Relaxed point defects in TiO2 (C2/m)

Each is one defect in a periodic cell, named by the atoms that it adds and removes. Nearby atoms may have rearranged, and its site needn't be the most stable one. Unless it was free, the lattice is the bulk crystal's, which may come from another functional.

One O vacancy (O63Ti32, charge +2), loosely relaxed in r2SCAN:
95
Lattice="1.9162 7.4665 -6.2751 1.9162 -7.4665 -6.2751 -10.2707 0 -6.2688" pbc="T T T"
O -6.4 0.001 -16.577
Ti -4.544 0 -16.592
O -4.437 0.001 -14.73
Ti -6.593 -3.745 -14.367
O -6.09 -1.867 -14.416
Ti -6.621 0 -14.356
O -0.011 0 -14.397
O -6.09 1.868 -14.416
Ti -6.593 3.744 -14.368
Ti -4.081 -1.961 -14.269
Ti -4.08 1.962 -14.27
O 2.24 0.001 -12.598
O -6.747 -3.705 -12.527
O -3.866 -1.913 -12.542
O -0.66 -1.866 -12.53
O -6.739 0.001 -12.539
O -3.866 1.915 -12.542
O -0.659 1.865 -12.53
O -6.748 3.704 -12.527
Ti -6.545 -3.703 -10.773
Ti -0.425 -1.869 -10.774
Ti -6.423 0.001 -10.797
Ti 2.038 0 -10.769
Ti -0.425 1.87 -10.774
Ti -6.546 3.705 -10.774
Ti -4.047 -5.584 -10.731
O -4.52 -3.737 -10.686
Ti -4.018 -1.887 -10.68
O 1.589 -1.866 -10.714
O -4.482 0.001 -10.743
Ti -4.018 1.889 -10.68
O 1.589 1.867 -10.713
O -4.521 3.738 -10.685
Ti -4.046 5.586 -10.731
O -6.178 -5.592 -10.411
O -0.048 -3.731 -10.366
O -6.137 -1.857 -10.361
O -0.039 0 -10.369
O -6.137 1.858 -10.36
O -0.048 3.732 -10.366
O -6.178 5.593 -10.412
O -8.354 0 -10.289
O -2.274 -5.606 -10.22
O -8.354 -3.672 -10.193
O -2.243 -1.871 -10.209
O -2.243 1.873 -10.209
O -8.354 3.674 -10.193
O -2.274 5.608 -10.22
O -4.209 -5.613 -8.612
O 1.909 -3.741 -8.602
O -4.172 -1.859 -8.601
O 1.921 0 -8.643
O -4.172 1.859 -8.601
O 1.909 3.741 -8.603
O -4.209 5.613 -8.612
O -0.308 -5.602 -8.472
O -0.292 -1.872 -8.461
O -6.35 0 -8.53
O -0.292 1.872 -8.461
O -0.308 5.602 -8.471
O -6.402 -3.694 -8.441
Ti -8.45 0 -8.443
O -6.402 3.695 -8.44
Ti -2.404 -5.601 -8.094
O -1.93 -3.738 -8.118
Ti 0.078 -3.741 -8.05
Ti -2.373 -1.871 -8.082
O -1.915 0 -8.12
Ti 0.071 0 -8.101
Ti -2.373 1.872 -8.082
O -1.93 3.739 -8.118
Ti 0.078 3.741 -8.05
Ti -2.404 5.602 -8.094
O -8.041 -1.785 -7.976
Ti -5.987 -1.843 -8.035
O -8.041 1.786 -7.977
Ti -5.986 1.844 -8.036
O 0.307 -3.737 -6.296
O -5.752 -1.851 -6.291
O 0.308 0.001 -6.334
O -5.752 1.852 -6.291
O 0.307 3.738 -6.295
O -2.573 -1.874 -6.249
O -2.573 1.873 -6.249
Ti 0.123 -3.731 -4.459
Ti -2.365 -1.883 -4.491
O -6.48 0 -4.48
Ti 0.041 0 -4.537
Ti -2.365 1.884 -4.491
Ti 0.123 3.731 -4.458
O -0.349 -1.865 -4.442
O -0.349 1.865 -4.441
O -1.962 0.001 -4.11
O 0.01 0 -2.331
Ti -1.846 0 -1.802

One Ti vacancy (O64Ti31, charge -4), loosely relaxed in r2SCAN:
95
Lattice="1.9162 7.4665 -6.2751 1.9162 -7.4665 -6.2751 -10.2707 0 -6.2688" pbc="T T T"
O -6.505 0 -16.421
Ti -6.521 0.001 -14.506
O -4.456 0.001 -14.526
O -6.1 -1.876 -14.416
Ti -4.1 -1.84 -14.412
O -0.021 0 -14.427
Ti -4.1 1.84 -14.411
O -6.1 1.878 -14.416
Ti -6.547 -3.75 -14.341
Ti -6.547 3.751 -14.34
O -3.848 -1.921 -12.613
O -6.735 0.001 -12.569
O 2.178 0.001 -12.571
O -3.849 1.922 -12.612
O -6.711 -3.754 -12.516
O -0.612 -1.867 -12.53
O -0.611 1.867 -12.53
O -6.712 3.755 -12.516
Ti -4.059 -1.872 -10.797
Ti -0.431 -1.86 -10.77
Ti -6.537 0 -10.834
O -4.501 0 -10.757
Ti -4.059 1.873 -10.796
Ti -0.431 1.861 -10.77
Ti -4.142 -5.669 -10.723
Ti -6.479 -3.788 -10.725
O -4.481 -3.696 -10.708
O 1.576 -1.876 -10.683
Ti 2.096 0 -10.673
O 1.577 1.877 -10.683
O -4.483 3.696 -10.708
Ti -6.478 3.789 -10.724
Ti -4.141 5.67 -10.722
O -0.054 -3.728 -10.355
O -6.133 -1.858 -10.384
O -0.091 0 -10.359
O -6.134 1.859 -10.383
O -0.054 3.729 -10.355
O -6.045 -5.544 -10.279
O -8.36 0.001 -10.324
O -6.045 5.545 -10.278
O -2.247 -5.507 -10.205
O -8.356 -3.742 -10.233
O -2.259 -1.865 -10.231
O -2.259 1.867 -10.231
O -8.356 3.744 -10.233
O -2.246 5.509 -10.205
O -4.154 -5.591 -8.566
O 1.912 -3.732 -8.589
O -4.19 -1.856 -8.602
O 1.866 0 -8.561
O -4.19 1.856 -8.601
O 1.912 3.732 -8.589
O -4.153 5.59 -8.567
O -0.286 -5.592 -8.451
O -6.39 -3.719 -8.465
O -0.305 -1.865 -8.452
O -0.306 1.865 -8.452
O -6.39 3.719 -8.466
O -0.286 5.592 -8.451
O -6.389 0 -8.437
O -8.017 -1.898 -8.176
O -8.017 1.899 -8.177
Ti -2.38 -5.598 -8.13
O -1.928 -3.723 -8.112
Ti 0.086 -3.724 -8.054
Ti -6.034 -1.853 -8.064
Ti -2.423 -1.864 -8.121
O -1.966 0 -8.139
Ti -6.035 1.853 -8.065
Ti -2.423 1.864 -8.121
O -1.928 3.723 -8.112
Ti 0.086 3.724 -8.054
Ti -2.379 5.598 -8.13
Ti 0.074 0 -8.04
Ti -8.498 0 -7.919
O 0.287 -3.726 -6.295
O -5.834 -1.886 -6.307
O -2.575 -1.872 -6.261
O -8.668 0.001 -6.291
O 0.209 0.001 -6.29
O -5.834 1.887 -6.307
O -2.576 1.872 -6.261
O 0.287 3.727 -6.295
Ti -2.387 -1.868 -4.493
Ti -2.387 1.869 -4.493
Ti 0.14 -3.729 -4.427
O -0.342 -1.871 -4.411
O -6.057 0 -4.361
Ti 0.137 0 -4.402
O -0.343 1.872 -4.411
Ti 0.14 3.73 -4.427
O -2.024 0 -4.109
O -0.044 0 -2.361
Ti -1.811 0 -1.764

One Ti vacancy (O64Ti31, charge -3, atomic moments summing to 0.8 μB), loosely relaxed in r2SCAN:
95
Lattice="1.9162 7.4665 -6.2751 1.9162 -7.4665 -6.2751 -10.2707 0 -6.2688" pbc="T T T"
O -6.503 0 -16.431
Ti -6.522 0.001 -14.518
O -4.462 0.001 -14.521
O -6.113 -1.883 -14.419
Ti -4.097 -1.838 -14.408
O -0.013 0 -14.421
Ti -4.097 1.84 -14.407
O -6.113 1.884 -14.419
Ti -6.561 -3.729 -14.324
Ti -6.561 3.73 -14.323
O -3.856 -1.931 -12.615
O -6.746 0 -12.577
O 2.209 0.001 -12.584
O -3.857 1.932 -12.614
O -6.725 -3.75 -12.507
O -0.616 -1.865 -12.531
O -0.616 1.865 -12.531
O -6.726 3.751 -12.506
Ti -4.054 -1.874 -10.795
Ti -0.431 -1.86 -10.771
Ti -6.522 0.001 -10.849
O -4.504 0.001 -10.772
Ti -4.054 1.875 -10.794
Ti -0.431 1.861 -10.771
Ti -4.143 -5.668 -10.71
Ti -6.487 -3.777 -10.712
O -4.49 -3.694 -10.701
O 1.58 -1.876 -10.689
Ti 2.094 0 -10.688
O 1.58 1.876 -10.69
O -4.491 3.694 -10.701
Ti -6.486 3.779 -10.711
Ti -4.142 5.669 -10.71
O -0.052 -3.728 -10.353
O -6.138 -1.853 -10.374
O -0.087 0 -10.359
O -6.139 1.854 -10.373
O -0.052 3.729 -10.353
O -6.06 -5.541 -10.287
O -8.368 0.001 -10.304
O -6.06 5.542 -10.285
O -2.252 -5.512 -10.2
O -8.36 -3.702 -10.207
O -2.259 -1.866 -10.229
O -2.259 1.867 -10.229
O -8.36 3.704 -10.206
O -2.252 5.514 -10.2
O -4.159 -5.589 -8.567
O 1.91 -3.727 -8.582
O -4.187 -1.848 -8.595
O 1.873 0 -8.575
O -4.187 1.848 -8.595
O 1.91 3.726 -8.582
O -4.159 5.588 -8.568
O -0.284 -5.594 -8.452
O -6.409 -3.704 -8.453
O -0.306 -1.866 -8.453
O -6.39 0 -8.474
O -0.306 1.867 -8.453
O -6.409 3.705 -8.454
O -0.284 5.594 -8.452
Ti -8.464 0 -8.158
Ti -2.38 -5.597 -8.124
O -1.926 -3.724 -8.108
Ti -6.006 -1.856 -8.054
Ti -2.409 -1.863 -8.114
O -8.055 -1.849 -8.085
O -1.956 0 -8.135
Ti 0.08 0 -8.064
O -8.055 1.85 -8.083
Ti -6.007 1.856 -8.054
Ti -2.408 1.864 -8.113
O -1.926 3.724 -8.107
Ti -2.379 5.597 -8.124
Ti 0.085 -3.727 -8.047
Ti 0.085 3.727 -8.047
O 0.293 -3.727 -6.29
O -5.824 -1.879 -6.302
O -2.577 -1.872 -6.261
O -8.529 -0.002 -6.333
O 0.233 0.001 -6.305
O -5.824 1.88 -6.301
O -2.578 1.871 -6.261
O 0.293 3.728 -6.29
Ti -2.394 -1.873 -4.492
Ti -2.394 1.874 -4.492
Ti 0.138 -3.726 -4.426
O -0.349 -1.868 -4.418
O -6.078 0 -4.361
Ti 0.108 0 -4.447
O -0.35 1.869 -4.418
Ti 0.137 3.727 -4.426
O -2.013 0 -4.11
O -0.027 0 -2.372
Ti -1.819 0 -1.773

One interstitial O atom (O65Ti32, charge -2), relaxed in r2SCAN:
97
Lattice="1.9162 7.4665 -6.2751 1.9162 -7.4665 -6.2751 -10.2707 0 -6.2688" pbc="T T T"
Ti -4.615 0.03 -17.035
O -6.44 0.029 -16.465
O -4.468 -0.024 -14.73
Ti -6.569 -3.78 -14.364
O -6.108 -1.902 -14.383
O -0.035 0.022 -14.392
Ti -4.102 -1.89 -14.33
Ti -6.564 -0.034 -14.347
Ti -4.093 1.846 -14.316
Ti -6.576 3.66 -14.349
O -6.068 1.783 -14.133
O -6.597 -3.953 -12.576
O -3.882 -1.883 -12.576
O 2.205 0.034 -12.582
O -3.786 1.86 -12.565
O -0.661 -1.832 -12.533
O -6.772 -0.115 -12.497
O -0.645 1.926 -12.545
O -6.78 3.723 -12.5
O -8.289 -2.537 -11.314
Ti -6.791 -3.624 -10.795
Ti -0.432 -1.824 -10.774
Ti -6.554 -0.026 -10.755
Ti -0.369 1.953 -10.784
Ti -4.122 -5.543 -10.73
O -4.564 -3.713 -10.709
Ti -4.069 -1.886 -10.72
O 1.573 -1.835 -10.712
O -4.517 -0.004 -10.716
Ti 2.03 0.104 -10.718
Ti -4.023 1.852 -10.726
O 1.567 1.908 -10.715
Ti -6.529 3.718 -10.75
O -4.514 3.723 -10.704
Ti -4.072 5.611 -10.727
O -6.126 -5.615 -10.351
O -0.067 -3.7 -10.389
O -0.048 0.035 -10.36
O -6.143 1.845 -10.376
O -6.153 5.595 -10.361
O -6.089 -1.849 -10.283
O -0.196 3.777 -10.318
O -2.292 -5.566 -10.244
O -2.263 -1.834 -10.226
O -8.378 0.051 -10.206
O -2.25 1.85 -10.208
O -8.366 3.736 -10.24
O -2.29 5.662 -10.22
O -8.334 -4.434 -9.979
O 1.933 3.871 -8.665
O -4.19 -5.606 -8.606
O 1.906 -3.734 -8.611
O -4.175 -1.866 -8.579
O 1.917 0.026 -8.593
O -4.184 1.857 -8.6
O -4.195 5.585 -8.599
O -0.326 -5.59 -8.511
O -0.295 -1.843 -8.457
O -0.277 1.897 -8.455
O -6.388 3.71 -8.478
O -0.322 5.637 -8.456
O -6.41 -3.758 -8.438
O -6.399 -0.026 -8.433
O -1.959 -3.713 -8.186
O -8.04 -1.918 -8.177
O -8.014 1.817 -8.198
Ti -2.409 -5.58 -8.113
Ti 0.07 -3.73 -8.112
Ti -6.009 -1.893 -8.066
Ti -2.383 -1.854 -8.101
Ti -8.5 -0.03 -8.105
O -1.923 0.023 -8.116
Ti 0.084 0.027 -8.064
Ti -6.014 1.843 -8.062
Ti -2.386 1.892 -8.12
O -1.934 3.757 -8.124
Ti 0.124 3.767 -8.113
Ti -2.401 5.613 -8.107
O 0.155 -3.844 -6.375
O -5.818 -1.889 -6.302
O -2.571 -1.873 -6.263
O -8.662 -0.012 -6.26
O 0.288 0.037 -6.306
O -5.814 1.866 -6.307
O -2.58 1.891 -6.27
O 0.309 3.765 -6.335
Ti 0.52 -3.495 -4.572
Ti -2.364 -1.87 -4.495
Ti 0.104 0.054 -4.458
Ti -2.393 1.887 -4.505
Ti 0.12 3.784 -4.482
O -0.406 -1.798 -4.411
O -6.438 -0.002 -4.44
O -0.36 1.906 -4.442
O -1.997 0.036 -4.106
O -0.025 0.022 -2.328
Ti -1.851 0.028 -1.785

One interstitial Ti atom (O64Ti33, charge +4), loosely relaxed in r2SCAN:
97
Lattice="1.9162 7.4665 -6.2751 1.9162 -7.4665 -6.2751 -10.2707 0 -6.2688" pbc="T T T"
Ti -4.597 -0.016 -17.033
O -6.418 -0.016 -16.462
O -4.471 -0.009 -14.717
O -6.084 -1.876 -14.369
O -6.097 1.859 -14.379
Ti -6.475 -3.744 -14.323
Ti -4.086 -1.865 -14.327
O 0.001 -0.054 -14.34
Ti -6.543 -0.016 -14.329
Ti -4.103 1.85 -14.322
Ti -6.523 3.723 -14.305
O -3.843 -1.883 -12.567
O -3.843 1.883 -12.57
O -6.705 -3.746 -12.509
O -0.638 -1.953 -12.525
O -6.753 -0.004 -12.508
O 2.238 -0.009 -12.532
O -0.614 1.958 -12.502
O -6.763 3.72 -12.507
Ti -4.075 -5.619 -10.762
Ti -6.463 -3.743 -10.756
Ti -4.074 -1.863 -10.761
Ti -0.408 -1.906 -10.787
Ti -6.514 -0.008 -10.758
O -4.487 -3.741 -10.677
O 1.583 -1.9 -10.683
O -4.509 -0.001 -10.719
Ti 2.101 -0.022 -10.676
Ti -4.069 1.858 -10.745
Ti -6.499 3.721 -10.745
O -4.51 3.725 -10.701
Ti -4.07 5.594 -10.745
Ti -0.446 1.714 -10.576
O 1.58 1.856 -10.642
O -0.12 3.722 -10.571
O -6.119 -5.613 -10.364
O -6.118 -1.875 -10.363
O -0.059 -0.059 -10.374
O -0.064 -3.742 -10.259
O -6.128 1.856 -10.348
O -6.128 5.587 -10.348
O -2.25 -5.636 -10.203
O -8.32 -3.744 -10.244
O -2.249 -1.846 -10.205
O -8.335 -0.01 -10.186
O -2.259 1.824 -10.206
O -8.332 3.721 -10.187
O -2.259 5.626 -10.208
O -4.186 -5.678 -8.6
O -4.186 -1.806 -8.599
O 1.919 -0.035 -8.593
O -4.179 1.871 -8.6
O 1.907 3.723 -8.627
O -4.18 5.576 -8.602
O -6.396 -3.743 -8.454
O 1.946 -3.743 -8.539
O -0.254 1.861 -8.514
O -0.256 5.587 -8.514
O -0.302 -5.602 -8.429
O -0.301 -1.881 -8.43
O -6.387 -0.01 -8.442
O -6.382 3.724 -8.446
Ti -2.42 -5.776 -8.259
Ti -2.42 -1.705 -8.263
Ti 0.191 -3.741 -8.219
O -1.886 3.724 -8.154
O -2.036 -3.74 -8.109
O -8.013 -1.881 -8.103
Ti -8.46 -0.006 -8.055
O -1.912 0.038 -8.067
Ti -6.004 1.847 -8.053
O -8.001 1.853 -8.094
Ti -2.435 1.901 -8.097
Ti -2.437 5.547 -8.096
Ti -6.02 -1.869 -8.047
Ti 0.147 -0.031 -7.991
Ti 0.097 3.724 -7.993
Ti -1.941 -3.741 -6.25
O -0.091 -3.742 -6.314
O -5.76 -1.9 -6.295
O 0.321 -0.009 -6.256
O -5.759 1.865 -6.293
O 0.325 3.724 -6.276
O -2.529 -1.974 -6.228
O -8.668 -0.019 -6.233
O -2.553 1.934 -6.249
Ti -2.326 1.89 -4.51
O -0.338 -1.879 -4.367
O -6.426 -0.015 -4.443
Ti 0.183 -0.006 -4.399
O -0.334 1.876 -4.409
Ti 0.201 3.719 -4.425
Ti 0.211 -3.745 -4.28
Ti -2.364 -1.735 -4.297
O -1.976 0.04 -4.096
O 0.002 0.013 -2.317
Ti -1.77 0.013 -1.716

One interstitial Ti atom (O64Ti33, charge +3, atomic moments summing to 0.9 μB), loosely relaxed in r2SCAN:
97
Lattice="1.9162 7.4665 -6.2751 1.9162 -7.4665 -6.2751 -10.2707 0 -6.2688" pbc="T T T"
Ti -4.599 -0.015 -17.034
O -6.418 -0.017 -16.465
O -4.467 -0.007 -14.717
O -6.085 -1.876 -14.373
O 0.007 -0.047 -14.365
O -6.097 1.86 -14.384
Ti -6.483 -3.744 -14.328
Ti -4.081 -1.864 -14.327
Ti -6.545 -0.016 -14.339
Ti -4.095 1.851 -14.323
Ti -6.52 3.722 -14.304
O -3.851 -1.88 -12.568
O -3.848 1.884 -12.569
O -6.702 -3.745 -12.51
O -0.628 -1.931 -12.522
O -6.743 -0.002 -12.512
O 2.232 -0.006 -12.538
O -0.665 1.912 -12.531
O -6.758 3.721 -12.504
Ti -4.063 -5.622 -10.754
Ti -6.456 -3.743 -10.758
Ti -4.064 -1.861 -10.753
Ti -0.415 -1.887 -10.777
Ti -6.516 -0.007 -10.759
O -4.485 -3.741 -10.685
O 1.592 -1.899 -10.678
O -4.508 0 -10.714
Ti 2.089 -0.02 -10.685
Ti -4.06 1.858 -10.736
Ti -6.501 3.721 -10.74
O -4.512 3.725 -10.694
Ti -4.061 5.594 -10.736
Ti -0.437 1.755 -10.611
O 1.594 1.863 -10.648
O -0.134 3.724 -10.511
O -6.125 -5.613 -10.367
O -6.124 -1.874 -10.366
O -0.031 -0.054 -10.365
O -0.058 -3.743 -10.266
O -6.131 1.857 -10.346
O -6.131 5.587 -10.345
O -2.252 -5.647 -10.216
O -8.316 -3.743 -10.244
O -2.251 -1.837 -10.215
O -8.335 -0.007 -10.19
O -2.263 1.844 -10.204
O -8.334 3.723 -10.184
O -2.264 5.604 -10.204
O -4.191 -5.657 -8.613
O -4.19 -1.828 -8.612
O 1.924 -0.029 -8.588
O -4.175 1.865 -8.594
O 1.915 3.723 -8.626
O -4.175 5.582 -8.594
O -6.395 -3.742 -8.456
O 1.94 -3.744 -8.529
O -0.258 1.859 -8.488
O -0.259 5.587 -8.488
O -0.301 -5.603 -8.433
O -0.301 -1.883 -8.434
O -6.383 -0.011 -8.443
O -6.381 3.724 -8.444
Ti -2.418 -5.744 -8.223
Ti 0.176 -3.742 -8.216
Ti -2.418 -1.742 -8.221
O -2.03 -3.743 -8.135
O -8.013 -1.882 -8.108
Ti -8.461 -0.007 -8.063
O -1.908 0.027 -8.089
Ti -5.998 1.847 -8.053
O -8.002 1.853 -8.098
Ti -2.416 1.886 -8.096
O -1.886 3.724 -8.132
Ti -2.417 5.561 -8.095
Ti -6.011 -1.869 -8.048
Ti 0.137 -0.024 -8.006
Ti 0.093 3.724 -7.992
O -0.11 -3.742 -6.313
O -5.765 -1.9 -6.294
O -2.581 -1.929 -6.254
O 0.316 -0.013 -6.263
O -5.768 1.862 -6.294
O 0.333 3.723 -6.273
Ti -1.968 -3.741 -6.217
O -8.659 -0.021 -6.236
O -2.544 1.911 -6.247
Ti -2.332 1.87 -4.501
O -0.324 -1.884 -4.373
O -6.425 -0.016 -4.438
Ti 0.172 -0.003 -4.409
O -0.325 1.877 -4.404
Ti 0.19 3.721 -4.425
Ti 0.213 -3.743 -4.284
Ti -2.354 -1.774 -4.333
O -1.949 0.035 -4.089
O 0.007 0.005 -2.313
Ti -1.781 0.003 -1.731

O in place of one Ti atom (O65Ti31, charge +2), loosely relaxed in r2SCAN:
96
Lattice="1.9162 7.4665 -6.2751 1.9162 -7.4665 -6.2751 -10.2707 0 -6.2688" pbc="T T T"
O -6.465 -0.081 -16.394
Ti -6.576 -3.746 -14.361
O -6.099 -1.891 -14.362
Ti -6.531 0.011 -14.373
O -4.452 0.003 -14.421
O 0.013 -0.001 -14.382
O -6.112 1.891 -14.41
Ti -4.089 1.875 -14.385
Ti -6.569 3.743 -14.384
Ti -4.09 -1.853 -14.3
O 2.307 -0.013 -12.568
O -3.899 1.954 -12.558
O -6.748 -3.732 -12.522
O -3.852 -1.921 -12.533
O -0.673 -1.855 -12.527
O -6.759 -0.009 -12.527
O -0.63 1.867 -12.517
O -6.79 3.753 -12.53
O -7.255 6.56 -12.266
O -6.87 6.891 -11.157
Ti -6.515 -3.743 -10.763
O -4.476 -3.696 -10.764
Ti -0.422 -1.859 -10.768
Ti -6.444 -0.018 -10.804
O -4.467 0.026 -10.768
Ti -0.418 1.883 -10.763
Ti -6.582 3.65 -10.791
Ti -4.096 -5.662 -10.68
Ti -4.005 -1.865 -10.67
O 1.574 -1.862 -10.712
Ti 2.042 0.01 -10.748
Ti -4.022 1.924 -10.722
O 1.603 1.88 -10.712
O -4.584 3.776 -10.693
Ti -3.994 5.666 -10.713
O -0.049 -3.722 -10.363
O -0.032 0.011 -10.355
O -6.15 1.853 -10.374
O -0.025 3.741 -10.365
O -6.119 -1.856 -10.33
O -8.348 0.028 -10.274
O -6.216 5.633 -10.339
O -6.052 -5.492 -10.234
O -2.258 -5.544 -10.178
O -8.331 -3.678 -10.183
O -2.23 -1.844 -10.191
O -2.249 1.914 -10.215
O -8.365 3.691 -10.186
O -2.232 5.556 -10.197
O -4.164 -5.603 -8.569
O 1.916 -3.735 -8.6
O -4.161 -1.859 -8.606
O 1.941 0.034 -8.607
O -4.176 1.873 -8.614
O 1.919 3.754 -8.605
O -4.199 5.597 -8.63
O -6.343 0.016 -8.502
O -0.292 1.886 -8.461
O -6.394 3.721 -8.45
O -0.288 5.611 -8.455
O -0.282 -5.594 -8.443
O -6.397 -3.693 -8.376
O -0.282 -1.854 -8.448
Ti -8.441 0.016 -8.417
Ti -2.366 -5.592 -8.086
O -1.91 -3.722 -8.086
Ti -2.357 -1.857 -8.075
O -8.024 -1.795 -8.067
Ti -5.983 -1.849 -8.054
O -1.909 0.013 -8.115
Ti 0.115 0.019 -8.096
Ti -2.379 1.871 -8.087
O -1.918 3.744 -8.089
Ti -2.39 5.601 -8.088
Ti 0.101 -3.722 -8.032
O -8.037 1.801 -7.991
Ti -5.981 1.875 -8.027
Ti 0.1 3.746 -8.039
O 0.337 -3.713 -6.281
O -5.793 -1.873 -6.29
O 0.322 0.02 -6.321
O -5.804 1.889 -6.271
O -2.59 1.876 -6.252
O 0.323 3.747 -6.284
O -2.57 -1.849 -6.244
Ti -2.335 -1.875 -4.484
Ti 0.055 0.026 -4.526
Ti -2.396 1.891 -4.483
Ti 0.143 -3.722 -4.443
O -0.332 -1.849 -4.432
O -6.185 -0.005 -4.448
O -0.354 1.878 -4.435
Ti 0.101 3.736 -4.445
O -1.964 0.011 -4.097
O 0.015 0.013 -2.329
Ti -1.821 0.007 -1.786

O in place of one Ti atom (O65Ti31, charge -2), loosely relaxed in r2SCAN:
96
Lattice="1.9162 7.4665 -6.2751 1.9162 -7.4665 -6.2751 -10.2707 0 -6.2688" pbc="T T T"
O -6.368 -0.152 -16.741
O -4.503 -0.002 -14.5
O -0.029 -0.008 -14.459
O -6.123 -1.873 -14.418
Ti -4.099 -1.849 -14.4
Ti -4.087 1.846 -14.392
O -6.117 1.869 -14.433
Ti -6.552 -3.752 -14.299
Ti -6.507 0.002 -14.275
Ti -6.55 3.741 -14.312
O -3.859 -1.904 -12.6
O 2.078 -0.055 -12.638
O -3.864 1.911 -12.592
O -6.699 -3.723 -12.482
O -0.598 -1.873 -12.534
O -6.794 0.005 -12.488
O -0.591 1.856 -12.525
O -6.703 3.727 -12.497
O -7.698 -6.838 -11.593
Ti -4.02 -1.868 -10.777
Ti -0.407 -1.884 -10.776
Ti 2.037 0.006 -10.804
Ti -4.034 1.878 -10.769
Ti -0.412 1.874 -10.768
Ti -4.119 -5.662 -10.681
Ti -6.459 -3.764 -10.687
O -4.46 -3.675 -10.685
O 1.599 -1.89 -10.704
Ti -6.509 0.004 -10.7
O -4.522 0.004 -10.735
O 1.628 1.869 -10.721
O -4.479 3.685 -10.684
Ti -6.478 3.777 -10.7
Ti -4.134 5.669 -10.694
O -0.034 -3.735 -10.36
O -0.007 -0.004 -10.37
O -0.022 3.723 -10.373
O -6.123 -1.848 -10.326
O -6.132 1.853 -10.324
O -6.019 -5.509 -10.226
O -2.242 -5.511 -10.192
O -8.33 -3.699 -10.201
O -2.226 -1.838 -10.219
O -8.364 0.003 -10.17
O -2.23 1.84 -10.221
O -8.338 3.683 -10.192
O -6.05 5.526 -10.249
O -2.248 5.505 -10.205
O 2.007 -0.017 -8.683
O 1.931 -3.756 -8.59
O -4.156 -1.825 -8.572
O -4.16 1.826 -8.569
O 1.932 3.742 -8.597
O -4.156 5.579 -8.554
O -4.146 -5.593 -8.538
O -0.28 -5.595 -8.461
O -0.244 -1.865 -8.461
O -0.238 1.857 -8.468
O -0.278 5.58 -8.486
O -6.402 -3.702 -8.412
O -6.399 0.001 -8.44
O -6.417 3.693 -8.414
Ti -2.364 -5.59 -8.115
O -1.902 -3.713 -8.105
Ti -2.373 -1.852 -8.104
O -8.032 -1.842 -8.073
Ti -8.538 -0.016 -8.051
O -1.856 -0.001 -8.115
Ti 0.176 -0.005 -8.079
Ti -2.376 1.846 -8.104
O -1.898 3.704 -8.111
Ti -2.374 5.577 -8.126
Ti 0.11 -3.729 -8.049
Ti -5.985 -1.855 -8.03
O -8.055 1.817 -7.995
Ti -5.991 1.85 -8.018
Ti 0.112 3.718 -8.048
O 0.328 -3.723 -6.295
O -5.819 -1.872 -6.281
O -2.557 -1.862 -6.256
O 0.379 -0.001 -6.32
O -5.809 1.872 -6.272
O -2.564 1.858 -6.257
O 0.327 3.724 -6.296
O -9.001 -0.28 -6.211
Ti -2.387 -1.883 -4.491
Ti 0.133 0.007 -4.459
Ti -2.384 1.875 -4.493
Ti 0.175 -3.709 -4.435
O -0.325 -1.859 -4.435
O -0.335 1.86 -4.446
Ti 0.167 3.721 -4.431
O -6.106 0.002 -4.349
O -1.99 -0.003 -4.109
O -0.042 0.026 -2.378
Ti -1.857 -0.012 -1.852

O in place of one Ti atom (O65Ti31, charge -4), loosely relaxed in r2SCAN:
96
Lattice="1.9162 7.4665 -6.2751 1.9162 -7.4665 -6.2751 -10.2707 0 -6.2688" pbc="T T T"
Ti -4.602 0.022 -16.997
O -6.392 0.088 -16.761
O -6.207 -1.841 -14.941
O -4.273 -0.004 -14.834
Ti -4.206 -1.787 -14.355
O -0.063 0.014 -14.413
Ti -4.227 1.811 -14.356
O -6.063 1.962 -14.415
Ti -6.538 3.696 -14.383
Ti -6.538 -3.71 -14.313
O -6.024 -1.972 -13.509
O -3.668 -1.806 -12.578
O -3.883 1.88 -12.581
O -6.866 -4.029 -12.467
O -0.64 -1.879 -12.526
O 2.058 0.016 -12.533
O -0.668 1.9 -12.527
O -6.719 3.781 -12.513
O -6.879 0.257 -12.446
Ti -6.558 0.042 -10.862
Ti -6.526 -3.731 -10.769
O -4.505 -3.724 -10.768
Ti -4.042 -1.838 -10.825
Ti -0.431 -1.841 -10.764
Ti -4.06 1.864 -10.759
Ti -0.446 1.865 -10.772
Ti -6.511 3.727 -10.764
Ti -4.044 -5.584 -10.721
O 1.584 -1.856 -10.67
O -4.472 0.019 -10.721
O 1.556 1.89 -10.682
O -4.494 3.745 -10.711
Ti -4.049 5.61 -10.721
O -6.126 -1.873 -10.514
Ti 2.1 0.023 -10.522
O -0.164 0.012 -10.4
O -0.072 3.75 -10.357
O -6.107 5.607 -10.387
O -6.104 -5.594 -10.324
O -0.052 -3.723 -10.34
O -6.104 1.905 -10.319
O -8.353 3.653 -10.26
O -2.244 -5.568 -10.225
O -8.377 -3.695 -10.213
O -2.252 -1.891 -10.209
O -8.391 -0.001 -10.159
O -2.267 1.906 -10.219
O -2.251 5.605 -10.219
O 1.798 0.028 -8.672
O -4.178 -5.527 -8.613
O 1.916 -3.703 -8.574
O -4.187 -1.849 -8.616
O -4.168 1.885 -8.579
O 1.893 3.744 -8.588
O -4.195 5.557 -8.61
O -6.352 -3.69 -8.51
O -6.396 3.755 -8.457
O -0.297 -5.581 -8.444
O -0.31 -1.852 -8.45
O -6.356 0.01 -8.403
O -0.316 1.886 -8.448
O -0.306 5.614 -8.44
O -8 1.881 -8.159
Ti -2.438 -5.581 -8.114
O -1.934 -3.716 -8.117
Ti -6.005 -1.86 -8.054
O -7.995 -1.845 -8.131
Ti -2.41 -1.846 -8.128
Ti -8.47 0.004 -8.08
O -1.967 0.011 -8.132
Ti -6.007 1.872 -8.069
Ti -2.386 1.87 -8.102
O -1.939 3.746 -8.126
Ti -2.437 5.609 -8.108
Ti 0.083 -3.717 -8.046
Ti 0.14 0.018 -8.045
Ti 0.079 3.756 -8.044
O 0.266 -3.704 -6.28
O -5.759 -1.894 -6.297
O -5.777 1.895 -6.3
O 0.261 3.745 -6.28
O -2.557 -1.859 -6.249
O -8.494 0.026 -6.248
O 0.268 0.013 -6.247
O -2.534 1.892 -6.239
Ti -2.349 -1.851 -4.491
Ti -2.335 1.879 -4.476
Ti 0.107 -3.731 -4.417
O -0.348 -1.859 -4.388
O -6.339 0.01 -4.44
Ti 0.132 0.012 -4.42
O -0.338 1.885 -4.379
Ti 0.135 3.753 -4.412
O -1.984 0.013 -4.1
O -0.02 0.009 -2.254
Ti -1.854 0.015 -1.701
